Relaxed structures from a DFT study of Sc on Cu's site at the extrinsic stacking fault on (111) in Cu (Fm-3m)

They can include metastable forms and reference structures, such as a clean host or a free molecule. Learned potentials proposed many of the starting structures, and made any amorphous part.

A guest at one site (Cu155Sc), relaxed in r2SCAN:
156
Lattice="7.5852 -4.3793 0 0 8.7586 0 0 0 26.8477" pbc="T T T"
Cu 1.264 -0.729 2.049
Cu 3.793 -0.729 2.049
Cu 6.321 -0.73 2.05
Cu 0 1.459 2.049
Cu 5.056 1.459 2.049
Cu 1.265 3.649 2.049
Cu 3.792 3.649 2.049
Cu 6.321 3.649 2.05
Cu 2.528 5.839 2.05
Cu 5.057 -2.92 2.052
Cu 2.528 1.46 2.052
Cu 0 5.839 2.052
Cu 6.323 -3.648 4.108
Cu 2.528 -1.459 4.108
Cu 5.055 -1.459 4.108
Cu 1.264 0.73 4.109
Cu 3.793 0.73 4.109
Cu 6.319 0.731 4.108
Cu 0 2.919 4.108
Cu 2.528 2.92 4.109
Cu 5.056 2.919 4.108
Cu 1.264 5.107 4.108
Cu 3.793 5.107 4.108
Cu 0.002 7.3 4.108
Cu 6.317 -2.186 6.166
Cu 0.002 0.001 6.168
Cu 2.528 0 6.167
Cu 5.055 0.001 6.168
Cu 7.58 0.002 6.166
Cu 1.264 2.19 6.167
Cu 3.793 2.19 6.167
Cu 6.325 2.193 6.166
Cu 2.528 4.377 6.168
Cu 5.062 4.381 6.166
Cu 1.265 6.564 6.166
Cu 3.791 6.564 6.166
Cu 5.057 -2.92 8.232
Cu 7.573 -2.912 8.214
Cu 3.793 -0.744 8.214
Cu 6.317 -0.728 8.236
Cu 2.528 1.46 8.225
Cu 5.069 1.467 8.214
Cu 1.252 3.657 8.214
Cu 3.805 3.657 8.214
Cu 6.325 3.651 8.236
Cu 0 5.839 8.232
Cu 2.528 5.835 8.236
Cu 1.264 8.014 8.214
Cu 1.218 0.703 10.241
Cu 3.839 0.703 10.241
Cu 2.528 2.973 10.241
Cu 5.074 -1.469 10.303
Cu 2.528 -1.435 10.311
Cu 6.338 0.719 10.303
Cu 0.022 2.907 10.311
Cu 5.035 2.907 10.311
Cu 7.568 2.91 10.303
Cu 1.265 5.129 10.303
Cu 3.792 5.129 10.303
Cu 6.304 5.099 10.303
Cu 5.057 -2.92 12.387
Cu 7.512 -2.92 12.387
Cu 3.829 -0.793 12.387
Cu 6.321 -0.73 12.387
Sc 2.528 1.46 12.387
Cu 5.13 1.46 12.387
Cu 6.321 3.649 12.387
Cu 1.227 3.713 12.387
Cu 3.829 3.713 12.387
Cu 0 5.839 12.387
Cu 2.528 5.839 12.387
Cu 1.227 7.965 12.387
Cu 6.304 -2.179 14.47
Cu 2.528 -0.053 14.532
Cu 0.022 0.013 14.462
Cu 5.035 0.013 14.462
Cu 7.568 0.009 14.47
Cu 1.218 2.216 14.532
Cu 3.839 2.216 14.532
Cu 6.338 2.2 14.47
Cu 2.528 4.354 14.462
Cu 5.074 4.389 14.47
Cu 1.265 6.549 14.47
Cu 3.792 6.549 14.47
Cu 5.057 -2.92 16.541
Cu 6.325 -0.732 16.537
Cu 2.528 1.46 16.548
Cu 6.317 3.647 16.537
Cu 0 5.839 16.541
Cu 2.528 5.843 16.537
Cu 7.573 -2.927 16.559
Cu 3.805 -0.737 16.559
Cu 5.069 1.453 16.559
Cu 1.264 3.664 16.559
Cu 3.793 3.664 16.559
Cu 1.252 8.022 16.559
Cu 2.528 -1.457 18.605
Cu 5.062 -1.461 18.607
Cu 1.264 0.73 18.606
Cu 3.793 0.73 18.606
Cu 6.325 0.726 18.607
Cu 0.002 2.918 18.605
Cu 2.528 2.92 18.606
Cu 5.055 2.918 18.605
Cu 7.58 2.918 18.607
Cu 1.265 5.115 18.607
Cu 3.791 5.115 18.607
Cu 6.317 5.105 18.607
Cu 3.793 -2.188 20.665
Cu 6.323 -2.191 20.665
Cu 0 0 20.665
Cu 2.528 -0.001 20.664
Cu 5.056 0 20.665
Cu 1.264 2.19 20.664
Cu 3.793 2.19 20.664
Cu 6.319 2.189 20.665
Cu 0.002 4.378 20.665
Cu 2.528 4.379 20.665
Cu 5.055 4.378 20.665
Cu 1.264 6.571 20.665
Cu 5.057 -2.92 22.721
Cu 1.265 -0.73 22.724
Cu 3.792 -0.73 22.724
Cu 6.321 -0.73 22.723
Cu 0 1.46 22.724
Cu 2.528 1.46 22.721
Cu 5.056 1.46 22.724
Cu 1.264 3.649 22.724
Cu 3.793 3.649 22.724
Cu 6.321 3.65 22.723
Cu 0 5.839 22.721
Cu 2.528 5.839 22.723
Cu 6.32 -3.649 24.781
Cu 2.528 -1.459 24.783
Cu 5.057 -1.46 24.781
Cu 1.265 0.73 24.781
Cu 3.792 0.73 24.781
Cu 6.322 0.73 24.781
Cu 0 2.919 24.783
Cu 2.528 2.919 24.781
Cu 5.057 2.919 24.783
Cu 1.264 5.11 24.781
Cu 3.793 5.11 24.781
Cu 0 7.298 24.781
Cu 3.793 -2.19 26.84
Cu 6.32 -2.19 26.84
Cu 0 0 26.838
Cu 2.528 0 26.84
Cu 5.057 0 26.838
Cu 1.265 2.189 26.84
Cu 3.792 2.189 26.84
Cu 6.322 2.189 26.84
Cu 0 4.38 26.84
Cu 2.528 4.379 26.838
Cu 5.057 4.38 26.84
Cu 1.264 6.569 26.84

A guest at one site (Cu155Sc), relaxed in r2SCAN:
156
Lattice="7.5852 -4.3793 0 0 8.7586 0 0 0 26.8477" pbc="T T T"
Cu 5.056 -2.919 2.045
Cu 7.583 -2.918 2.04
Cu 3.789 -0.728 2.042
Cu 6.32 -0.729 2.045
Cu 2.53 1.461 2.04
Cu 5.058 1.46 2.045
Cu 1.264 3.645 2.042
Cu 3.793 3.65 2.045
Cu 6.325 3.652 2.042
Cu 0 5.838 2.045
Cu 2.529 5.838 2.045
Cu 1.264 8.026 2.04
Cu 6.319 -3.647 4.101
Cu 5.047 -1.454 4.097
Cu 7.582 -1.46 4.101
Cu 1.264 0.73 4.09
Cu 3.794 0.732 4.101
Cu 6.321 0.73 4.111
Cu 2.531 2.92 4.101
Cu 5.067 2.925 4.097
Cu 1.264 5.097 4.097
Cu 3.793 5.109 4.111
Cu 0.001 7.296 4.101
Cu 2.527 7.296 4.101
Cu 6.297 -2.176 6.14
Cu -0.001 0 6.146
Cu 2.529 0 6.146
Cu 1.264 2.19 6.146
Cu 3.817 2.204 6.14
Cu 1.264 6.541 6.14
Cu 3.783 -2.185 6.175
Cu 5.048 0.006 6.175
Cu 6.33 2.194 6.175
Cu -0.001 4.369 6.175
Cu 2.529 4.369 6.175
Cu 5.066 4.385 6.175
Cu 5.038 -2.903 8.231
Cu 7.544 -2.896 8.164
Cu 6.297 -0.722 8.231
Cu 2.569 1.483 8.164
Cu 5.075 1.477 8.231
Cu 3.817 3.657 8.231
Cu 0.005 5.814 8.231
Cu 2.523 5.814 8.231
Cu 1.264 7.981 8.164
Cu 3.764 -0.713 8.255
Cu 1.264 3.616 8.255
Cu 6.349 3.666 8.255
Cu 5.04 -1.45 10.319
Cu 7.527 -1.407 10.32
Sc 1.264 0.73 10.317
Cu 6.321 0.73 10.319
Cu 3.867 0.754 10.32
Cu 7.568 2.843 10.32
Cu 5.074 2.929 10.319
Cu 2.586 2.972 10.32
Cu 1.264 5.09 10.319
Cu 3.793 5.109 10.319
Cu 6.246 5.133 10.32
Cu 2.545 7.222 10.32
Cu 5.038 -2.902 12.406
Cu 3.763 -0.713 12.383
Cu 6.296 -0.722 12.406
Cu 5.076 1.477 12.406
Cu 1.264 3.616 12.383
Cu 3.817 3.657 12.406
Cu 6.35 3.666 12.383
Cu 0.006 5.814 12.406
Cu 2.523 5.814 12.406
Cu 7.544 -2.896 12.471
Cu 2.57 1.484 12.471
Cu 1.264 7.981 12.471
Cu 6.297 -2.176 14.501
Cu 0 0 14.493
Cu 2.528 0 14.493
Cu 5.049 0.006 14.467
Cu 7.584 -0.01 14.467
Cu 1.264 2.19 14.493
Cu 3.816 2.203 14.501
Cu 6.33 2.193 14.467
Cu 2.53 4.37 14.467
Cu 5.065 4.385 14.467
Cu 1.264 6.542 14.501
Cu 3.784 6.573 14.467
Cu 7.583 -2.918 16.548
Cu 3.795 -0.731 16.542
Cu 6.321 -0.724 16.545
Cu 2.531 1.461 16.548
Cu 5.061 1.457 16.545
Cu 7.58 1.457 16.545
Cu 6.319 3.648 16.542
Cu 1.264 3.652 16.542
Cu 3.792 3.655 16.545
Cu 2.533 5.837 16.545
Cu 5.052 5.836 16.545
Cu 1.264 8.026 16.548
Cu 6.321 -3.65 18.602
Cu 2.529 -1.46 18.602
Cu 5.058 -1.46 18.598
Cu 1.264 0.73 18.6
Cu 3.793 0.729 18.602
Cu 6.321 0.73 18.606
Cu 0 2.92 18.602
Cu 2.528 2.92 18.602
Cu 5.056 2.919 18.598
Cu 1.264 5.111 18.598
Cu 3.793 5.109 18.606
Cu 0 7.299 18.602
Cu 3.793 -2.189 20.659
Cu 6.321 -2.19 20.66
Cu 0.001 0 20.659
Cu 2.528 0 20.659
Cu 5.057 -0.001 20.659
Cu 1.264 2.189 20.659
Cu 3.793 2.19 20.66
Cu 6.32 2.19 20.659
Cu 0.001 4.38 20.659
Cu 2.528 4.38 20.659
Cu 5.057 4.378 20.659
Cu 1.264 6.569 20.66
Cu 1.264 -0.73 22.717
Cu 3.792 -0.73 22.716
Cu 6.321 -0.729 22.717
Cu 0 1.46 22.717
Cu 2.529 1.46 22.717
Cu 5.057 1.459 22.717
Cu 7.584 1.46 22.717
Cu 1.264 3.649 22.716
Cu 6.321 3.65 22.716
Cu 3.792 3.65 22.717
Cu 2.529 5.839 22.717
Cu 5.056 5.838 22.717
Cu 6.321 -3.65 24.775
Cu 2.529 -1.46 24.775
Cu 5.056 -1.459 24.773
Cu 1.264 0.73 24.774
Cu 3.793 0.73 24.775
Cu 6.321 0.73 24.777
Cu 0 2.92 24.775
Cu 2.528 2.92 24.775
Cu 5.057 2.92 24.773
Cu 1.264 5.108 24.773
Cu 3.793 5.109 24.777
Cu 0 7.299 24.775
Cu 3.793 -2.189 26.834
Cu 6.32 -2.189 26.831
Cu 0 0 26.831
Cu 2.528 0 26.831
Cu 5.057 -0.001 26.834
Cu 1.264 2.189 26.831
Cu 3.794 2.19 26.831
Cu 6.321 2.19 26.834
Cu 0.001 4.379 26.834
Cu 2.528 4.379 26.834
Cu 5.057 4.379 26.834
Cu 1.264 6.568 26.831

A guest at one site (Cu155Sc), relaxed in r2SCAN:
156
Lattice="7.5852 -4.3793 0 0 8.7586 0 0 0 26.8477" pbc="T T T"
Cu 5.057 -2.92 2.045
Cu 7.584 -2.917 2.038
Cu 3.791 -0.732 2.038
Cu 6.311 -0.724 2.033
Cu 2.528 1.46 2.028
Cu 5.058 1.462 2.038
Cu 1.261 3.649 2.038
Cu 3.795 3.649 2.038
Cu 6.331 3.655 2.033
Cu 0 5.839 2.045
Cu 2.528 5.827 2.033
Cu 1.266 8.026 2.038
Cu 6.328 -3.644 4.109
Cu 5.049 -1.456 4.109
Cu 7.562 -1.446 4.078
Cu 1.264 0.73 4.085
Cu 3.793 0.73 4.085
Cu 6.314 0.735 4.109
Cu 2.528 2.92 4.085
Cu 5.08 2.933 4.078
Cu 1.263 5.1 4.109
Cu 3.794 5.1 4.109
Cu 0.008 7.302 4.109
Cu 2.528 7.272 4.078
Cu 2.528 -0.046 6.107
Cu 1.224 2.213 6.107
Cu 3.833 2.213 6.107
Cu 6.305 -2.177 6.169
Cu 0.021 0.012 6.185
Cu 5.036 0.012 6.185
Cu 7.566 0.007 6.169
Cu 6.337 2.203 6.169
Cu 2.528 4.355 6.185
Cu 5.076 4.387 6.169
Cu 1.267 6.549 6.169
Cu 3.789 6.549 6.169
Cu 5.057 -2.92 8.248
Cu 7.512 -2.918 8.25
Cu 3.828 -0.794 8.25
Cu 5.13 1.461 8.25
Cu 1.226 3.712 8.25
Cu 3.83 3.712 8.25
Cu 0 5.839 8.248
Cu 1.229 7.965 8.25
Cu 6.32 -0.729 8.251
Sc 2.528 1.46 8.263
Cu 6.322 3.65 8.251
Cu 2.528 5.838 8.251
Cu 5.073 -1.469 10.336
Cu 2.528 -1.435 10.327
Cu 6.337 0.72 10.336
Cu 0.021 2.907 10.327
Cu 5.036 2.907 10.327
Cu 7.569 2.91 10.336
Cu 1.264 5.128 10.336
Cu 3.793 5.128 10.336
Cu 6.305 5.1 10.336
Cu 1.217 0.703 10.4
Cu 3.84 0.703 10.4
Cu 2.528 2.974 10.4
Cu 5.057 -2.92 12.405
Cu 7.572 -2.912 12.424
Cu 3.793 -0.745 12.424
Cu 6.317 -0.727 12.4
Cu 2.528 1.46 12.414
Cu 5.07 1.467 12.424
Cu 1.251 3.657 12.424
Cu 3.806 3.657 12.424
Cu 6.325 3.652 12.4
Cu 0 5.839 12.405
Cu 2.528 5.834 12.4
Cu 1.264 8.014 12.424
Cu 6.316 -2.185 14.476
Cu 0.003 0.002 14.474
Cu 2.528 0 14.475
Cu 5.054 0.002 14.474
Cu 7.579 0.002 14.476
Cu 1.264 2.19 14.475
Cu 3.793 2.19 14.475
Cu 6.326 2.194 14.476
Cu 2.528 4.376 14.474
Cu 5.063 4.381 14.476
Cu 1.266 6.563 14.476
Cu 3.791 6.563 14.476
Cu 5.057 -2.92 16.541
Cu 1.264 -0.73 16.538
Cu 3.792 -0.73 16.538
Cu 6.32 -0.729 16.536
Cu 0 1.46 16.538
Cu 2.528 1.46 16.537
Cu 5.057 1.46 16.538
Cu 1.264 3.649 16.538
Cu 3.793 3.649 16.538
Cu 6.322 3.65 16.536
Cu 0 5.839 16.541
Cu 2.528 5.838 16.536
Cu 6.321 -3.65 18.595
Cu 5.057 -1.46 18.595
Cu 7.584 -1.459 18.595
Cu 1.264 0.73 18.595
Cu 3.792 0.73 18.595
Cu 6.321 0.73 18.595
Cu 2.528 2.919 18.595
Cu 5.058 2.92 18.595
Cu 1.264 5.109 18.595
Cu 3.792 5.109 18.595
Cu 0 7.299 18.595
Cu 2.528 7.298 18.595
Cu 3.793 -2.189 20.654
Cu 6.321 -2.19 20.654
Cu 0 0 20.652
Cu 2.528 -0.001 20.652
Cu 5.057 0 20.652
Cu 1.264 2.19 20.652
Cu 3.793 2.19 20.652
Cu 6.321 2.189 20.654
Cu 0.001 4.38 20.654
Cu 2.528 4.379 20.652
Cu 5.056 4.38 20.654
Cu 1.263 6.569 20.654
Cu 5.057 -2.92 22.713
Cu 1.264 -0.73 22.711
Cu 3.793 -0.73 22.711
Cu 6.321 -0.73 22.709
Cu 0 1.459 22.711
Cu 2.528 1.46 22.708
Cu 5.057 1.459 22.711
Cu 1.264 3.65 22.711
Cu 3.792 3.65 22.711
Cu 6.321 3.65 22.709
Cu 0 5.839 22.713
Cu 2.528 5.839 22.709
Cu 6.321 -3.65 24.77
Cu 2.528 -1.461 24.768
Cu 5.057 -1.459 24.77
Cu 1.265 0.73 24.767
Cu 3.792 0.73 24.767
Cu 6.321 0.729 24.77
Cu -0.001 2.92 24.768
Cu 2.528 2.918 24.767
Cu 5.057 2.92 24.768
Cu 1.265 5.109 24.77
Cu 3.792 5.109 24.77
Cu 0 7.299 24.77
Cu 6.32 -2.189 26.829
Cu 0.004 0.002 26.825
Cu 2.528 -0.002 26.825
Cu 5.053 0.002 26.825
Cu 7.584 0 26.829
Cu 1.263 2.191 26.825
Cu 3.794 2.191 26.825
Cu 6.322 2.19 26.829
Cu 2.528 4.375 26.825
Cu 5.058 4.38 26.829
Cu 1.264 6.568 26.829
Cu 3.792 6.568 26.829

A guest at one site (Cu155Sc), relaxed in r2SCAN:
156
Lattice="7.5852 -4.3793 0 0 8.7586 0 0 0 26.8477" pbc="T T T"
Cu 5.057 -2.92 2.059
Cu 7.512 -2.919 2.059
Cu 3.829 -0.793 2.059
Cu 6.321 -0.73 2.059
Sc 2.528 1.46 2.059
Cu 5.13 1.46 2.059
Cu 6.321 3.649 2.059
Cu 1.228 3.712 2.059
Cu 3.829 3.712 2.059
Cu 0 5.839 2.059
Cu 2.528 5.839 2.059
Cu 1.228 7.966 2.059
Cu 5.076 -1.467 4.141
Cu 2.528 -1.436 4.126
Cu 6.337 0.717 4.141
Cu 0.021 2.907 4.126
Cu 5.036 2.907 4.126
Cu 7.566 2.912 4.141
Cu 1.267 5.129 4.141
Cu 3.79 5.129 4.141
Cu 6.305 5.096 4.141
Cu 1.223 0.706 4.207
Cu 3.834 0.706 4.207
Cu 2.528 2.967 4.207
Cu 3.794 -2.181 6.201
Cu 6.328 -2.195 6.201
Cu 2.528 0 6.226
Cu 5.081 -0.014 6.233
Cu 1.264 2.19 6.226
Cu 3.793 2.19 6.226
Cu 6.314 2.184 6.201
Cu 0.008 4.376 6.201
Cu 2.528 4.407 6.233
Cu 5.049 4.376 6.201
Cu 7.561 4.365 6.233
Cu 1.263 6.578 6.201
Cu 5.057 -2.92 8.265
Cu 7.584 -2.922 8.271
Cu 3.795 -0.73 8.271
Cu 6.332 -0.736 8.277
Cu 2.528 1.46 8.281
Cu 5.058 1.457 8.271
Cu 6.31 3.643 8.277
Cu 1.266 3.652 8.271
Cu 3.791 3.652 8.271
Cu 0 5.839 8.265
Cu 2.528 5.851 8.277
Cu 1.261 8.029 8.271
Cu 2.528 -1.455 10.337
Cu 5.058 -1.46 10.333
Cu 1.263 0.729 10.336
Cu 3.794 0.729 10.336
Cu 6.321 0.729 10.333
Cu 0.004 2.917 10.337
Cu 2.528 2.921 10.336
Cu 5.053 2.917 10.337
Cu 7.584 2.919 10.333
Cu 1.265 5.11 10.333
Cu 3.792 5.11 10.333
Cu 6.321 5.108 10.333
Cu 5.057 -2.92 12.394
Cu 1.263 -0.73 12.397
Cu 3.794 -0.73 12.397
Cu 6.322 -0.731 12.396
Cu 0 1.459 12.397
Cu 2.528 1.46 12.395
Cu 5.057 1.459 12.397
Cu 6.32 3.649 12.396
Cu 1.265 3.65 12.397
Cu 3.792 3.65 12.397
Cu 0 5.839 12.394
Cu 2.528 5.841 12.396
Cu 3.794 -2.19 14.457
Cu 6.32 -2.19 14.457
Cu -0.001 0 14.457
Cu 2.528 -0.001 14.456
Cu 5.057 0 14.457
Cu 1.264 2.19 14.456
Cu 3.793 2.19 14.456
Cu 6.321 2.189 14.457
Cu 0 4.38 14.457
Cu 2.528 4.38 14.457
Cu 5.056 4.38 14.457
Cu 1.263 6.569 14.457
Cu 5.057 -2.92 16.522
Cu 1.264 -0.73 16.52
Cu 3.793 -0.73 16.52
Cu 6.321 -0.73 16.518
Cu 0 1.459 16.52
Cu 2.528 1.46 16.516
Cu 5.057 1.459 16.52
Cu 1.264 3.65 16.52
Cu 3.792 3.65 16.52
Cu 6.321 3.65 16.518
Cu 0 5.839 16.522
Cu 2.528 5.839 16.518
Cu 6.321 -3.65 18.578
Cu 5.057 -1.459 18.578
Cu 7.584 -1.459 18.575
Cu 1.265 0.73 18.574
Cu 3.792 0.73 18.574
Cu 6.321 0.729 18.578
Cu 2.528 2.918 18.574
Cu 5.058 2.92 18.575
Cu 1.265 5.109 18.578
Cu 3.792 5.109 18.578
Cu 0 7.299 18.578
Cu 2.528 7.298 18.575
Cu 6.32 -2.189 20.636
Cu 0.004 0.002 20.632
Cu 2.528 -0.002 20.632
Cu 5.053 0.002 20.632
Cu 7.584 0 20.636
Cu 1.263 2.191 20.632
Cu 3.794 2.191 20.632
Cu 6.322 2.19 20.636
Cu 2.528 4.375 20.632
Cu 5.058 4.38 20.636
Cu 1.264 6.568 20.636
Cu 3.792 6.568 20.636
Cu 5.057 -2.92 22.7
Cu 7.584 -2.917 22.693
Cu 3.791 -0.732 22.693
Cu 6.31 -0.724 22.688
Cu 2.528 1.46 22.682
Cu 5.058 1.462 22.693
Cu 1.261 3.649 22.693
Cu 3.796 3.649 22.693
Cu 6.332 3.656 22.688
Cu 0 5.839 22.7
Cu 2.528 5.827 22.688
Cu 1.266 8.026 22.693
Cu 7.561 -1.446 24.732
Cu 1.264 0.73 24.739
Cu 3.793 0.73 24.739
Cu 2.528 2.92 24.739
Cu 5.081 2.934 24.732
Cu 2.528 7.271 24.732
Cu 6.328 -3.644 24.764
Cu 5.048 -1.456 24.764
Cu 6.314 0.735 24.764
Cu 1.263 5.1 24.764
Cu 3.794 5.1 24.764
Cu 0.008 7.302 24.764
Cu 6.305 -2.177 26.825
Cu 0.021 0.012 26.84
Cu 2.528 -0.048 26.758
Cu 5.036 0.012 26.84
Cu 7.566 0.007 26.825
Cu 1.223 2.213 26.758
Cu 3.834 2.213 26.758
Cu 6.337 2.202 26.825
Cu 2.528 4.355 26.84
Cu 5.076 4.387 26.825
Cu 1.267 6.549 26.825
Cu 3.789 6.549 26.825

A guest at one site (Cu155Sc), relaxed in r2SCAN:
156
Lattice="7.5852 -4.3793 0 0 8.7586 0 0 0 26.8477" pbc="T T T"
Cu 5.078 -2.932 2.062
Cu 1.305 -0.754 2.143
Cu 3.809 -0.743 2.077
Cu 6.324 -0.71 2.077
Cu 2.507 1.448 2.062
Cu 0 1.507 2.143
Cu 5.038 1.452 2.077
Cu 3.777 3.637 2.077
Cu 6.28 3.626 2.143
Cu 1.261 3.67 2.077
Cu 2.547 5.832 2.077
Cu 0 5.863 2.062
Cu 5.065 -1.463 4.137
Cu 3.785 0.724 4.137
Cu 6.32 0.739 4.137
Cu 2.52 2.916 4.137
Cu 1.265 5.118 4.137
Cu 3.8 5.104 4.137
Cu 6.321 -3.649 4.162
Cu 2.553 -1.474 4.169
Cu 1.264 0.73 4.162
Cu 0 2.947 4.169
Cu 5.033 2.906 4.169
Cu 0 7.299 4.162
Cu 3.803 -2.196 6.213
Cu 6.323 -2.187 6.208
Cu 0 0 6.219
Cu 2.53 -0.003 6.208
Cu 5.057 0 6.201
Cu 1.263 2.192 6.208
Cu 3.782 2.183 6.213
Cu 6.318 2.19 6.208
Cu 0 4.392 6.213
Cu 2.528 4.379 6.201
Cu 5.055 4.377 6.208
Cu 1.267 6.569 6.208
Cu 5.061 -2.922 8.268
Cu 1.266 -0.731 8.268
Cu 3.793 -0.73 8.264
Cu 6.321 -0.729 8.264
Cu 0 1.462 8.268
Cu 2.524 1.457 8.268
Cu 5.056 1.459 8.264
Cu 3.792 3.649 8.264
Cu 6.319 3.648 8.268
Cu 1.264 3.65 8.264
Cu 0 5.844 8.268
Cu 2.529 5.839 8.264
Cu 6.322 -3.65 10.331
Cu 2.529 -1.46 10.33
Cu 5.056 -1.46 10.327
Cu 1.263 0.729 10.331
Cu 3.792 0.73 10.327
Cu 6.322 0.73 10.327
Cu 0 2.92 10.33
Cu 2.529 2.919 10.327
Cu 5.056 2.919 10.33
Cu 1.264 5.109 10.327
Cu 3.793 5.11 10.327
Cu 0 7.3 10.331
Cu 5.057 -2.92 12.39
Cu 1.265 -0.73 12.39
Cu 3.793 -0.729 12.39
Cu 6.32 -0.73 12.39
Cu 0 1.46 12.39
Cu 2.528 1.459 12.39
Cu 5.057 1.459 12.39
Cu 1.265 3.65 12.39
Cu 6.32 3.649 12.39
Cu 3.792 3.65 12.39
Cu 0 5.84 12.39
Cu 2.528 5.838 12.39
Cu 3.793 -2.19 14.449
Cu 0 0 14.448
Cu 3.793 2.19 14.449
Cu 0 4.379 14.449
Cu 6.321 -2.189 14.451
Cu 2.529 -0.001 14.451
Cu 5.057 0 14.453
Cu 1.264 2.19 14.451
Cu 6.32 2.19 14.451
Cu 2.528 4.379 14.453
Cu 5.057 4.379 14.451
Cu 1.265 6.569 14.451
Cu 5.056 -2.919 16.512
Cu 1.263 -0.729 16.511
Cu 3.792 -0.731 16.515
Cu 6.322 -0.73 16.515
Cu 0 1.459 16.511
Cu 2.529 1.46 16.512
Cu 5.056 1.46 16.515
Cu 1.264 3.65 16.515
Cu 3.793 3.649 16.515
Cu 6.322 3.65 16.511
Cu 0 5.838 16.512
Cu 2.529 5.84 16.515
Cu 6.319 -3.649 18.568
Cu 2.524 -1.457 18.568
Cu 5.056 -1.459 18.572
Cu 1.266 0.731 18.568
Cu 3.793 0.73 18.572
Cu 6.321 0.729 18.572
Cu 0 2.915 18.568
Cu 2.529 2.92 18.572
Cu 5.061 2.922 18.568
Cu 1.264 5.108 18.572
Cu 3.792 5.11 18.572
Cu 0 7.297 18.568
Cu 3.782 -2.183 20.624
Cu 6.318 -2.19 20.629
Cu 0 0 20.618
Cu 2.53 0.003 20.629
Cu 5.057 0 20.636
Cu 1.267 2.189 20.629
Cu 3.803 2.196 20.624
Cu 6.323 2.187 20.629
Cu 0 4.367 20.624
Cu 2.528 4.379 20.636
Cu 5.056 4.382 20.629
Cu 1.263 6.567 20.629
Cu 5.033 -2.906 22.667
Cu 1.264 -0.73 22.675
Cu 3.785 -0.724 22.7
Cu 6.32 -0.739 22.7
Cu 0 1.46 22.675
Cu 2.553 1.474 22.667
Cu 5.065 1.463 22.7
Cu 1.265 3.64 22.7
Cu 6.321 3.649 22.675
Cu 3.8 3.655 22.7
Cu 0 5.811 22.667
Cu 2.52 5.843 22.7
Cu 6.28 -3.626 24.695
Cu 1.305 0.754 24.695
Cu 0 7.251 24.695
Cu 5.038 -1.452 24.761
Cu 2.507 -1.448 24.776
Cu 3.809 0.743 24.761
Cu 6.324 0.71 24.761
Cu 0 2.895 24.776
Cu 2.547 2.927 24.761
Cu 5.078 2.932 24.776
Cu 1.261 5.089 24.761
Cu 3.777 5.122 24.761
Cu 3.793 -2.19 26.842
Cu 6.285 -2.127 26.842
Sc 0 0 26.843
Cu 2.601 0 26.842
Cu 5.057 0 26.842
Cu 6.284 2.127 26.842
Cu 3.792 2.19 26.842
Cu 1.301 2.253 26.842
Cu 0 4.379 26.842
Cu 2.528 4.379 26.842
Cu 4.984 4.379 26.842
Cu 1.301 6.506 26.842
